Relaxed structures from a DFT study of the reaction BCl* → B* + Cl* (decomposition of an adsorbed fragment; the group's Cl moves to a surface Si atom that is bonded to its site) bridging neighbouring atoms of two dimers in one row (Si and Si) on otherwise clean Si(001)-2×1

They can include metastable forms and reference structures, such as a clean host or a free molecule. Learned potentials proposed many of the starting structures, and made any amorphous part.

A slab (BClH32Si112), relaxed in r2SCAN+rVV10 with the first 64 atoms held:
146
Lattice="15.3748 0 0 0 15.3748 0 0 0 22.5" pbc="T T F"
H 1.922 0.789 6
H 5.766 0.789 6
H 9.609 0.789 6
H 13.453 0.789 6
H 1.922 3.055 6
H 5.766 3.055 6
H 9.609 3.055 6
H 13.453 3.055 6
H 1.922 4.633 6
H 5.766 4.633 6
H 9.609 4.633 6
H 13.453 4.633 6
H 1.922 6.899 6
H 5.766 6.899 6
H 9.609 6.899 6
H 13.453 6.899 6
H 1.922 8.476 6
H 5.766 8.476 6
H 9.609 8.476 6
H 13.453 8.476 6
H 1.922 10.742 6
H 5.766 10.742 6
H 9.609 10.742 6
H 13.453 10.742 6
H 1.922 12.32 6
H 5.766 12.32 6
H 9.609 12.32 6
H 13.453 12.32 6
H 1.922 14.586 6
H 5.766 14.586 6
H 9.609 14.586 6
H 13.453 14.586 6
Si 1.922 1.922 6.968
Si 5.766 1.922 6.968
Si 9.609 1.922 6.968
Si 13.453 1.922 6.968
Si 1.922 5.766 6.968
Si 5.766 5.766 6.968
Si 9.609 5.766 6.968
Si 13.453 5.766 6.968
Si 1.922 9.609 6.968
Si 5.766 9.609 6.968
Si 9.609 9.609 6.968
Si 13.453 9.609 6.968
Si 1.922 13.453 6.968
Si 5.766 13.453 6.968
Si 9.609 13.453 6.968
Si 13.453 13.453 6.968
Si 0 1.922 8.327
Si 3.844 1.922 8.327
Si 7.687 1.922 8.327
Si 11.531 1.922 8.327
Si 0 5.766 8.327
Si 3.844 5.766 8.327
Si 7.687 5.766 8.327
Si 11.531 5.766 8.327
Si 0 9.609 8.327
Si 3.844 9.609 8.327
Si 7.687 9.609 8.327
Si 11.531 9.609 8.327
Si 0 13.453 8.327
Si 3.844 13.453 8.327
Si 7.687 13.453 8.327
Si 11.531 13.453 8.327
Si 15.315 0.002 9.674
Si 3.913 3.848 9.692
Si 7.67 3.846 9.695
Si 15.349 3.843 9.691
Si 11.565 3.851 9.708
Si 3.861 7.679 9.673
Si 7.654 7.695 9.694
Si 11.572 7.68 9.673
Si 15.331 7.681 9.67
Si 3.888 11.54 9.664
Si 7.661 11.531 9.674
Si 11.589 11.537 9.673
Si 15.358 11.533 9.678
Si 3.869 15.372 9.693
Si 7.626 15.367 9.692
Si 11.528 15.367 9.696
Si 1.891 0.006 10.936
Si 1.951 3.848 10.941
Si 1.902 7.686 10.939
Si 1.945 11.537 10.937
Si 9.632 11.537 10.924
Si 9.608 3.872 11.001
Si 9.63 7.674 10.952
Si 9.564 15.353 10.987
Si 13.426 0.01 11.121
Si 5.737 7.667 11.114
Si 13.456 7.659 11.116
Si 13.478 11.524 11.123
Si 5.764 11.555 11.103
Si 13.467 3.846 11.152
Si 5.803 3.859 11.165
Si 5.747 15.367 11.166
Si 9.725 9.627 12.235
Si 1.917 1.925 12.266
Si 9.581 1.918 12.294
Si 1.925 5.768 12.273
Si 9.614 5.802 12.347
Si 1.94 9.614 12.257
Si 9.517 13.402 12.318
Si 1.91 13.46 12.261
Si 5.699 9.616 12.443
Si 13.515 9.586 12.495
Si 13.482 13.457 12.506
Si 5.762 1.925 12.564
Si 13.447 1.912 12.551
Si 5.786 5.792 12.588
Si 13.438 5.763 12.565
Si 5.756 13.431 12.579
Si 7.787 9.604 13.486
Si 11.458 13.415 13.746
Si 0.102 1.818 13.802
Si 7.781 1.828 13.83
Si 3.729 2.031 13.806
Si 11.413 1.987 13.804
Si 3.742 5.661 13.807
Si 11.415 5.783 13.828
Si 0.103 5.879 13.8
Si 11.558 9.382 13.791
Si 0.13 9.485 13.784
Si 3.741 9.717 13.8
Si 3.715 13.343 13.803
Si 0.101 13.573 13.8
Si 7.791 5.956 13.917
Si 7.753 13.409 13.908
Si 2.842 0.002 14.539
Si 0.987 3.851 14.534
Si 2.859 7.688 14.537
Si 10.659 11.37 14.479
Si 0.97 11.531 14.508
Si 10.45 15.361 14.548
Si 8.671 3.877 14.583
Si 8.666 7.912 15.033
Si 8.377 11.349 15.024
Si 10.893 3.862 15.137
Si 3.18 11.528 15.246
Si 8.252 15.334 15.247
Si 0.617 0.007 15.267
Si 3.21 3.846 15.263
Si 11.042 7.643 15.256
Si 0.633 7.687 15.266
B 7.688 9.532 15.691
Cl 6.018 9.455 16.328

A slab (BClH34Si112), relaxed in r2SCAN+rVV10 with the first 64 atoms held:
148
Lattice="15.3748 0 0 0 15.3748 0 0 0 22.5" pbc="T T F"
H 1.922 0.789 6
H 5.766 0.789 6
H 9.609 0.789 6
H 13.453 0.789 6
H 1.922 3.055 6
H 5.766 3.055 6
H 9.609 3.055 6
H 13.453 3.055 6
H 1.922 4.633 6
H 5.766 4.633 6
H 9.609 4.633 6
H 13.453 4.633 6
H 1.922 6.899 6
H 5.766 6.899 6
H 9.609 6.899 6
H 13.453 6.899 6
H 1.922 8.476 6
H 5.766 8.476 6
H 9.609 8.476 6
H 13.453 8.476 6
H 1.922 10.742 6
H 5.766 10.742 6
H 9.609 10.742 6
H 13.453 10.742 6
H 1.922 12.32 6
H 5.766 12.32 6
H 9.609 12.32 6
H 13.453 12.32 6
H 1.922 14.586 6
H 5.766 14.586 6
H 9.609 14.586 6
H 13.453 14.586 6
Si 1.922 1.922 6.968
Si 5.766 1.922 6.968
Si 9.609 1.922 6.968
Si 13.453 1.922 6.968
Si 1.922 5.766 6.968
Si 5.766 5.766 6.968
Si 9.609 5.766 6.968
Si 13.453 5.766 6.968
Si 1.922 9.609 6.968
Si 5.766 9.609 6.968
Si 9.609 9.609 6.968
Si 13.453 9.609 6.968
Si 1.922 13.453 6.968
Si 5.766 13.453 6.968
Si 9.609 13.453 6.968
Si 13.453 13.453 6.968
Si 0 1.922 8.327
Si 3.844 1.922 8.327
Si 7.687 1.922 8.327
Si 11.531 1.922 8.327
Si 0 5.766 8.327
Si 3.844 5.766 8.327
Si 7.687 5.766 8.327
Si 11.531 5.766 8.327
Si 0 9.609 8.327
Si 3.844 9.609 8.327
Si 7.687 9.609 8.327
Si 11.531 9.609 8.327
Si 0 13.453 8.327
Si 3.844 13.453 8.327
Si 7.687 13.453 8.327
Si 11.531 13.453 8.327
Si 15.309 0.002 9.68
Si 3.91 3.847 9.69
Si 7.671 3.847 9.695
Si 15.35 3.844 9.69
Si 11.569 3.852 9.704
Si 3.855 7.68 9.674
Si 7.636 7.687 9.679
Si 11.567 7.676 9.668
Si 15.324 7.682 9.672
Si 3.894 11.54 9.668
Si 7.667 11.533 9.676
Si 11.6 11.539 9.67
Si 15.364 11.536 9.677
Si 3.87 15.371 9.697
Si 7.631 15.37 9.698
Si 11.526 15.368 9.701
Si 1.89 0.005 10.938
Si 1.949 3.846 10.941
Si 1.896 7.688 10.939
Si 9.606 7.658 10.918
Si 1.951 11.54 10.939
Si 9.643 11.547 10.916
Si 9.613 3.864 10.996
Si 9.565 15.342 10.999
Si 13.419 0.009 11.135
Si 5.733 7.671 11.114
Si 13.445 7.67 11.12
Si 13.488 11.541 11.122
Si 5.773 11.554 11.111
Si 13.468 3.846 11.151
Si 5.8 3.85 11.16
Si 5.751 15.36 11.171
Si 9.728 9.602 12.16
Si 1.92 1.924 12.268
Si 9.593 1.916 12.295
Si 1.919 5.768 12.269
Si 9.596 5.8 12.335
Si 1.942 9.615 12.258
Si 9.545 13.4 12.333
Si 1.914 13.461 12.268
Si 5.719 9.614 12.457
Si 13.514 9.604 12.491
Si 13.455 13.461 12.533
Si 5.764 1.922 12.566
Si 13.442 1.921 12.561
Si 5.765 5.786 12.574
Si 13.442 5.768 12.561
Si 5.774 13.427 12.593
Si 7.833 9.616 13.471
Si 11.495 9.601 13.694
Si 0.103 1.82 13.802
Si 7.787 1.826 13.832
Si 3.731 2.029 13.809
Si 11.411 2.022 13.823
Si 3.73 5.661 13.808
Si 11.408 5.725 13.821
Si 0.103 5.881 13.804
Si 0.127 9.499 13.78
Si 3.747 9.723 13.801
Si 3.724 13.344 13.807
Si 11.426 13.398 13.78
Si 0.094 13.577 13.8
Si 7.763 5.919 13.901
Si 7.78 13.391 13.925
Si 2.847 0 14.543
Si 0.987 3.851 14.537
Si 2.857 7.695 14.535
Si 0.974 11.542 14.509
Si 10.495 0.008 14.566
Si 8.682 3.865 14.591
Si 10.903 7.727 14.955
Si 8.525 7.909 15.021
Si 8.45 11.33 15.019
Si 10.832 11.451 14.964
Si 10.903 3.869 15.223
Si 8.289 15.337 15.235
Si 0.62 0.008 15.265
Si 3.21 3.846 15.267
Si 0.632 7.698 15.26
Si 3.182 11.531 15.251
B 7.667 9.593 15.751
H 11.429 7.796 16.349
H 11.397 11.431 16.344
Cl 5.996 9.541 16.37

A slab (BClH32Si112), relaxed in r2SCAN+rVV10 with the first 64 atoms held:
146
Lattice="15.3748 0 0 0 15.3748 0 0 0 22.5" pbc="T T F"
H 1.922 0.789 6
H 5.766 0.789 6
H 9.609 0.789 6
H 13.453 0.789 6
H 1.922 3.055 6
H 5.766 3.055 6
H 9.609 3.055 6
H 13.453 3.055 6
H 1.922 4.633 6
H 5.766 4.633 6
H 9.609 4.633 6
H 13.453 4.633 6
H 1.922 6.899 6
H 5.766 6.899 6
H 9.609 6.899 6
H 13.453 6.899 6
H 1.922 8.476 6
H 5.766 8.476 6
H 9.609 8.476 6
H 13.453 8.476 6
H 1.922 10.742 6
H 5.766 10.742 6
H 9.609 10.742 6
H 13.453 10.742 6
H 1.922 12.32 6
H 5.766 12.32 6
H 9.609 12.32 6
H 13.453 12.32 6
H 1.922 14.586 6
H 5.766 14.586 6
H 9.609 14.586 6
H 13.453 14.586 6
Si 1.922 1.922 6.968
Si 5.766 1.922 6.968
Si 9.609 1.922 6.968
Si 13.453 1.922 6.968
Si 1.922 5.766 6.968
Si 5.766 5.766 6.968
Si 9.609 5.766 6.968
Si 13.453 5.766 6.968
Si 1.922 9.609 6.968
Si 5.766 9.609 6.968
Si 9.609 9.609 6.968
Si 13.453 9.609 6.968
Si 1.922 13.453 6.968
Si 5.766 13.453 6.968
Si 9.609 13.453 6.968
Si 13.453 13.453 6.968
Si 0 1.922 8.327
Si 3.844 1.922 8.327
Si 7.687 1.922 8.327
Si 11.531 1.922 8.327
Si 0 5.766 8.327
Si 3.844 5.766 8.327
Si 7.687 5.766 8.327
Si 11.531 5.766 8.327
Si 0 9.609 8.327
Si 3.844 9.609 8.327
Si 7.687 9.609 8.327
Si 11.531 9.609 8.327
Si 0 13.453 8.327
Si 3.844 13.453 8.327
Si 7.687 13.453 8.327
Si 11.531 13.453 8.327
Si 15.311 0.002 9.678
Si 3.909 3.847 9.689
Si 7.668 3.847 9.694
Si 15.351 3.843 9.688
Si 11.567 3.852 9.705
Si 3.855 7.679 9.672
Si 7.64 7.688 9.683
Si 11.565 7.677 9.671
Si 15.325 7.682 9.672
Si 3.895 11.541 9.667
Si 7.671 11.533 9.68
Si 11.596 11.539 9.673
Si 15.365 11.536 9.676
Si 3.87 15.371 9.696
Si 7.628 15.369 9.695
Si 11.525 15.368 9.701
Si 1.89 0.005 10.937
Si 1.95 3.846 10.941
Si 1.897 7.688 10.938
Si 9.609 7.664 10.931
Si 1.952 11.54 10.938
Si 9.645 11.549 10.931
Si 9.609 3.864 10.996
Si 9.561 15.342 10.995
Si 13.421 0.01 11.13
Si 13.47 3.843 11.147
Si 5.731 7.669 11.111
Si 13.445 7.668 11.118
Si 13.489 11.541 11.119
Si 5.772 11.556 11.109
Si 5.798 3.849 11.159
Si 5.75 15.36 11.171
Si 9.723 9.606 12.186
Si 1.917 1.925 12.267
Si 9.586 1.916 12.288
Si 1.921 5.768 12.268
Si 9.593 5.801 12.342
Si 1.943 9.616 12.256
Si 9.542 13.406 12.343
Si 1.915 13.461 12.266
Si 5.709 9.614 12.448
Si 13.527 9.603 12.486
Si 13.467 13.463 12.526
Si 5.762 1.921 12.566
Si 13.443 1.919 12.557
Si 5.763 5.784 12.572
Si 13.453 5.764 12.555
Si 5.774 13.428 12.595
Si 7.81 9.619 13.473
Si 11.524 9.599 13.706
Si 0.102 1.819 13.804
Si 7.784 1.818 13.83
Si 3.729 2.031 13.807
Si 11.407 2.011 13.808
Si 3.731 5.66 13.808
Si 11.423 5.696 13.812
Si 0.107 5.88 13.804
Si 0.133 9.496 13.782
Si 3.745 9.723 13.8
Si 3.724 13.344 13.806
Si 11.445 13.41 13.778
Si 0.099 13.577 13.8
Si 7.758 5.919 13.902
Si 7.777 13.394 13.93
Si 2.845 0.001 14.542
Si 0.991 3.849 14.536
Si 2.859 7.694 14.535
Si 0.975 11.541 14.51
Si 10.497 0.002 14.565
Si 8.671 3.86 14.585
Si 10.881 7.706 14.876
Si 10.812 11.464 14.9
Si 8.529 7.904 15.021
Si 8.447 11.336 15.021
Si 10.894 3.85 15.21
Si 8.289 15.336 15.246
Si 0.618 0.008 15.269
Si 3.213 3.845 15.269
Si 0.634 7.695 15.264
Si 3.184 11.531 15.251
B 7.672 9.59 15.727
Cl 6.002 9.532 16.358

A slab (BClH32Si112), relaxed in r2SCAN+rVV10 with the first 64 atoms held:
146
Lattice="15.3748 0 0 0 15.3748 0 0 0 22.5" pbc="T T F"
H 1.922 0.789 6
H 5.766 0.789 6
H 9.609 0.789 6
H 13.453 0.789 6
H 1.922 3.055 6
H 5.766 3.055 6
H 9.609 3.055 6
H 13.453 3.055 6
H 1.922 4.633 6
H 5.766 4.633 6
H 9.609 4.633 6
H 13.453 4.633 6
H 1.922 6.899 6
H 5.766 6.899 6
H 9.609 6.899 6
H 13.453 6.899 6
H 1.922 8.476 6
H 5.766 8.476 6
H 9.609 8.476 6
H 13.453 8.476 6
H 1.922 10.742 6
H 5.766 10.742 6
H 9.609 10.742 6
H 13.453 10.742 6
H 1.922 12.32 6
H 5.766 12.32 6
H 9.609 12.32 6
H 13.453 12.32 6
H 1.922 14.586 6
H 5.766 14.586 6
H 9.609 14.586 6
H 13.453 14.586 6
Si 1.922 1.922 6.968
Si 5.766 1.922 6.968
Si 9.609 1.922 6.968
Si 13.453 1.922 6.968
Si 1.922 5.766 6.968
Si 5.766 5.766 6.968
Si 9.609 5.766 6.968
Si 13.453 5.766 6.968
Si 1.922 9.609 6.968
Si 5.766 9.609 6.968
Si 9.609 9.609 6.968
Si 13.453 9.609 6.968
Si 1.922 13.453 6.968
Si 5.766 13.453 6.968
Si 9.609 13.453 6.968
Si 13.453 13.453 6.968
Si 0 1.922 8.327
Si 3.844 1.922 8.327
Si 7.687 1.922 8.327
Si 11.531 1.922 8.327
Si 0 5.766 8.327
Si 3.844 5.766 8.327
Si 7.687 5.766 8.327
Si 11.531 5.766 8.327
Si 0 9.609 8.327
Si 3.844 9.609 8.327
Si 7.687 9.609 8.327
Si 11.531 9.609 8.327
Si 0 13.453 8.327
Si 3.844 13.453 8.327
Si 7.687 13.453 8.327
Si 11.531 13.453 8.327
Si 3.874 -0.001 9.698
Si 15.319 -0.001 9.677
Si 3.898 3.849 9.686
Si 7.65 3.848 9.686
Si 11.551 3.849 9.708
Si 15.337 3.844 9.693
Si 3.871 7.682 9.682
Si 7.653 7.685 9.688
Si 11.59 7.679 9.661
Si 15.335 7.686 9.671
Si 3.88 11.536 9.662
Si 7.659 11.529 9.67
Si 11.595 11.542 9.671
Si 15.345 11.533 9.689
Si 7.649 15.372 9.701
Si 11.547 15.367 9.695
Si 1.894 0.001 10.943
Si 1.939 3.844 10.94
Si 1.906 7.686 10.942
Si 9.641 7.659 10.914
Si 1.941 11.532 10.94
Si 9.632 11.536 10.906
Si 9.581 3.867 10.987
Si 9.596 15.353 10.994
Si 5.751 7.669 11.133
Si 13.46 7.684 11.119
Si 5.762 11.542 11.094
Si 13.437 15.373 11.135
Si 5.764 0.005 11.166
Si 13.449 3.846 11.157
Si 5.781 3.86 11.153
Si 13.464 11.536 11.152
Si 9.755 9.598 12.156
Si 1.915 1.924 12.27
Si 9.59 1.925 12.294
Si 1.92 5.764 12.269
Si 9.583 5.799 12.325
Si 1.934 9.61 12.265
Si 9.595 13.4 12.307
Si 1.906 13.453 12.268
Si 13.445 5.782 12.547
Si 5.719 9.623 12.47
Si 13.469 9.596 12.53
Si 5.732 13.426 12.548
Si 5.762 1.942 12.566
Si 13.443 1.912 12.554
Si 5.778 5.779 12.597
Si 13.437 13.462 12.559
Si 7.864 9.597 13.456
Si 0.098 1.814 13.804
Si 11.414 1.841 13.809
Si 3.728 2.04 13.808
Si 7.782 2.055 13.83
Si 3.731 5.655 13.808
Si 0.099 5.882 13.799
Si 11.424 5.916 13.814
Si 0.114 9.5 13.792
Si 11.453 9.492 13.778
Si 3.744 9.721 13.808
Si 3.713 13.339 13.806
Si 7.742 13.34 13.834
Si 11.395 13.497 13.81
Si 0.094 13.563 13.809
Si 7.81 5.769 13.887
Si 2.852 0.006 14.538
Si 0.973 3.849 14.537
Si 10.554 3.889 14.543
Si 2.856 7.689 14.537
Si 0.981 11.532 14.538
Si 8.656 0.007 14.581
Si 10.902 11.465 14.916
Si 8.526 7.816 15
Si 8.479 11.374 14.975
Si 10.872 15.359 15.185
Si 0.63 0.002 15.261
Si 3.195 3.848 15.271
Si 8.341 3.884 15.257
Si 0.632 7.694 15.259
Si 10.968 7.738 15.301
Si 3.207 11.53 15.272
B 8.006 9.579 15.564
Cl 11.605 11.456 16.869

A slab (BClH32Si112), relaxed in r2SCAN+rVV10 with the first 64 atoms held:
146
Lattice="15.3748 0 0 0 15.3748 0 0 0 22.5" pbc="T T F"
H 1.922 0.789 6
H 5.766 0.789 6
H 9.609 0.789 6
H 13.453 0.789 6
H 1.922 3.055 6
H 5.766 3.055 6
H 9.609 3.055 6
H 13.453 3.055 6
H 1.922 4.633 6
H 5.766 4.633 6
H 9.609 4.633 6
H 13.453 4.633 6
H 1.922 6.899 6
H 5.766 6.899 6
H 9.609 6.899 6
H 13.453 6.899 6
H 1.922 8.476 6
H 5.766 8.476 6
H 9.609 8.476 6
H 13.453 8.476 6
H 1.922 10.742 6
H 5.766 10.742 6
H 9.609 10.742 6
H 13.453 10.742 6
H 1.922 12.32 6
H 5.766 12.32 6
H 9.609 12.32 6
H 13.453 12.32 6
H 1.922 14.586 6
H 5.766 14.586 6
H 9.609 14.586 6
H 13.453 14.586 6
Si 1.922 1.922 6.968
Si 5.766 1.922 6.968
Si 9.609 1.922 6.968
Si 13.453 1.922 6.968
Si 1.922 5.766 6.968
Si 5.766 5.766 6.968
Si 9.609 5.766 6.968
Si 13.453 5.766 6.968
Si 1.922 9.609 6.968
Si 5.766 9.609 6.968
Si 9.609 9.609 6.968
Si 13.453 9.609 6.968
Si 1.922 13.453 6.968
Si 5.766 13.453 6.968
Si 9.609 13.453 6.968
Si 13.453 13.453 6.968
Si 0 1.922 8.327
Si 3.844 1.922 8.327
Si 7.687 1.922 8.327
Si 11.531 1.922 8.327
Si 0 5.766 8.327
Si 3.844 5.766 8.327
Si 7.687 5.766 8.327
Si 11.531 5.766 8.327
Si 0 9.609 8.327
Si 3.844 9.609 8.327
Si 7.687 9.609 8.327
Si 11.531 9.609 8.327
Si 0 13.453 8.327
Si 3.844 13.453 8.327
Si 7.687 13.453 8.327
Si 11.531 13.453 8.327
Si 3.874 0 9.689
Si 15.33 0 9.672
Si 7.639 3.847 9.687
Si 11.554 3.848 9.711
Si 15.343 3.842 9.695
Si 3.885 3.85 9.69
Si 3.864 7.682 9.683
Si 7.647 7.688 9.694
Si 11.598 7.681 9.663
Si 15.346 7.685 9.668
Si 3.867 11.534 9.665
Si 7.646 11.529 9.67
Si 11.599 11.542 9.672
Si 15.353 11.534 9.687
Si 7.646 15.368 9.702
Si 11.558 15.366 9.694
Si 1.903 0.005 10.938
Si 9.648 7.652 10.913
Si 9.627 11.53 10.896
Si 1.932 3.856 10.959
Si 9.574 3.862 10.98
Si 1.905 7.684 10.951
Si 1.934 11.52 10.958
Si 9.605 15.355 10.988
Si 13.45 0.006 11.129
Si 5.744 7.669 11.136
Si 13.472 7.674 11.113
Si 5.749 11.536 11.096
Si 13.471 11.533 11.146
Si 5.759 0.013 11.16
Si 13.454 3.848 11.156
Si 5.769 3.871 11.155
Si 9.724 9.603 12.166
Si 1.913 1.921 12.267
Si 9.586 1.919 12.298
Si 1.928 5.771 12.287
Si 9.581 5.794 12.326
Si 1.941 9.602 12.278
Si 9.573 13.386 12.31
Si 1.907 13.459 12.257
Si 5.668 9.618 12.478
Si 13.523 9.591 12.515
Si 5.699 13.434 12.53
Si 13.482 13.465 12.544
Si 5.742 1.948 12.56
Si 13.464 1.914 12.554
Si 5.74 5.785 12.606
Si 13.476 5.778 12.551
Si 7.816 9.592 13.455
Si 0.114 1.82 13.809
Si 11.424 1.843 13.796
Si 3.719 2.049 13.813
Si 7.759 2.076 13.825
Si 3.693 5.731 13.818
Si 0.114 5.907 13.825
Si 11.439 5.897 13.799
Si 11.509 9.425 13.763
Si 0.136 9.467 13.822
Si 3.701 9.649 13.819
Si 3.699 13.343 13.806
Si 7.701 13.367 13.814
Si 0.12 13.562 13.815
Si 11.446 13.56 13.8
Si 7.79 5.775 13.866
Si 2.852 0.013 14.54
Si 0.986 3.868 14.525
Si 10.549 3.884 14.537
Si 0.994 11.511 14.521
Si 10.736 11.461 14.492
Si 8.619 0.03 14.574
Si 3.073 7.689 14.988
Si 8.505 7.814 15.007
Si 8.422 11.397 14.959
Si 10.851 0.006 15.194
Si 3.201 3.876 15.235
Si 3.211 11.51 15.23
Si 0.631 0.006 15.269
Si 8.336 3.9 15.252
Si 0.646 7.688 15.316
Si 10.967 7.708 15.301
B 8.022 9.58 15.554
Cl 4.043 7.698 16.84

A slab (BClH32Si112), relaxed in r2SCAN+rVV10 with the first 64 atoms held:
146
Lattice="15.3748 0 0 0 15.3748 0 0 0 22.5" pbc="T T F"
H 1.922 0.789 6
H 5.766 0.789 6
H 9.609 0.789 6
H 13.453 0.789 6
H 1.922 3.055 6
H 5.766 3.055 6
H 9.609 3.055 6
H 13.453 3.055 6
H 1.922 4.633 6
H 5.766 4.633 6
H 9.609 4.633 6
H 13.453 4.633 6
H 1.922 6.899 6
H 5.766 6.899 6
H 9.609 6.899 6
H 13.453 6.899 6
H 1.922 8.476 6
H 5.766 8.476 6
H 9.609 8.476 6
H 13.453 8.476 6
H 1.922 10.742 6
H 5.766 10.742 6
H 9.609 10.742 6
H 13.453 10.742 6
H 1.922 12.32 6
H 5.766 12.32 6
H 9.609 12.32 6
H 13.453 12.32 6
H 1.922 14.586 6
H 5.766 14.586 6
H 9.609 14.586 6
H 13.453 14.586 6
Si 1.922 1.922 6.968
Si 5.766 1.922 6.968
Si 9.609 1.922 6.968
Si 13.453 1.922 6.968
Si 1.922 5.766 6.968
Si 5.766 5.766 6.968
Si 9.609 5.766 6.968
Si 13.453 5.766 6.968
Si 1.922 9.609 6.968
Si 5.766 9.609 6.968
Si 9.609 9.609 6.968
Si 13.453 9.609 6.968
Si 1.922 13.453 6.968
Si 5.766 13.453 6.968
Si 9.609 13.453 6.968
Si 13.453 13.453 6.968
Si 0 1.922 8.327
Si 3.844 1.922 8.327
Si 7.687 1.922 8.327
Si 11.531 1.922 8.327
Si 0 5.766 8.327
Si 3.844 5.766 8.327
Si 7.687 5.766 8.327
Si 11.531 5.766 8.327
Si 0 9.609 8.327
Si 3.844 9.609 8.327
Si 7.687 9.609 8.327
Si 11.531 9.609 8.327
Si 0 13.453 8.327
Si 3.844 13.453 8.327
Si 7.687 13.453 8.327
Si 11.531 13.453 8.327
Si 15.312 0.001 9.679
Si 3.91 3.848 9.691
Si 7.673 3.845 9.695
Si 15.344 3.845 9.692
Si 11.566 3.85 9.706
Si 3.855 7.683 9.677
Si 7.638 7.689 9.677
Si 11.577 7.677 9.665
Si 15.321 7.684 9.676
Si 3.894 11.537 9.669
Si 7.669 11.531 9.676
Si 11.605 11.54 9.667
Si 15.358 11.531 9.684
Si 3.865 15.372 9.694
Si 7.631 15.37 9.694
Si 11.533 15.367 9.697
Si 1.889 0.002 10.943
Si 1.947 3.845 10.939
Si 1.894 7.687 10.944
Si 9.614 7.658 10.903
Si 1.95 11.533 10.942
Si 9.65 11.531 10.909
Si 9.612 3.863 11.001
Si 9.571 15.347 10.987
Si 13.424 0.004 11.134
Si 5.736 7.679 11.116
Si 13.445 7.676 11.132
Si 13.479 11.524 11.138
Si 5.777 11.552 11.111
Si 5.747 -0.001 11.159
Si 5.803 3.856 11.16
Si 13.462 3.852 11.158
Si 9.759 9.589 12.154
Si 1.917 1.925 12.268
Si 9.59 1.912 12.297
Si 1.916 5.764 12.27
Si 9.621 5.808 12.321
Si 1.931 9.611 12.269
Si 9.555 13.397 12.302
Si 1.91 13.455 12.269
Si 5.719 9.618 12.471
Si 13.467 9.597 12.532
Si 13.463 13.452 12.532
Si 5.763 1.928 12.566
Si 13.448 1.917 12.554
Si 5.762 5.796 12.575
Si 13.424 5.775 12.571
Si 5.753 13.441 12.572
Si 7.868 9.619 13.452
Si 0.103 1.819 13.805
Si 7.785 1.827 13.828
Si 3.73 2.036 13.808
Si 11.42 2.002 13.816
Si 3.728 5.661 13.807
Si 11.393 5.849 13.837
Si 0.094 5.878 13.801
Si 0.11 9.499 13.8
Si 11.451 9.462 13.78
Si 3.744 9.722 13.81
Si 3.72 13.345 13.806
Si 11.421 13.392 13.763
Si 0.1 13.559 13.814
Si 7.788 5.918 13.863
Si 7.772 13.473 13.864
Si 2.851 0.005 14.543
Si 0.985 3.852 14.537
Si 2.852 7.692 14.54
Si 0.988 11.528 14.538
Si 8.673 3.867 14.598
Si 10.486 15.372 14.56
Si 8.409 11.415 14.944
Si 10.831 11.419 14.916
Si 8.619 7.857 15.029
Si 10.892 3.899 15.11
Si 8.278 15.35 15.249
Si 0.627 0.005 15.263
Si 3.21 3.849 15.27
Si 0.63 7.689 15.26
Si 11.046 7.704 15.308
Si 3.213 11.533 15.271
B 8.01 9.606 15.558
Cl 11.56 11.479 16.857
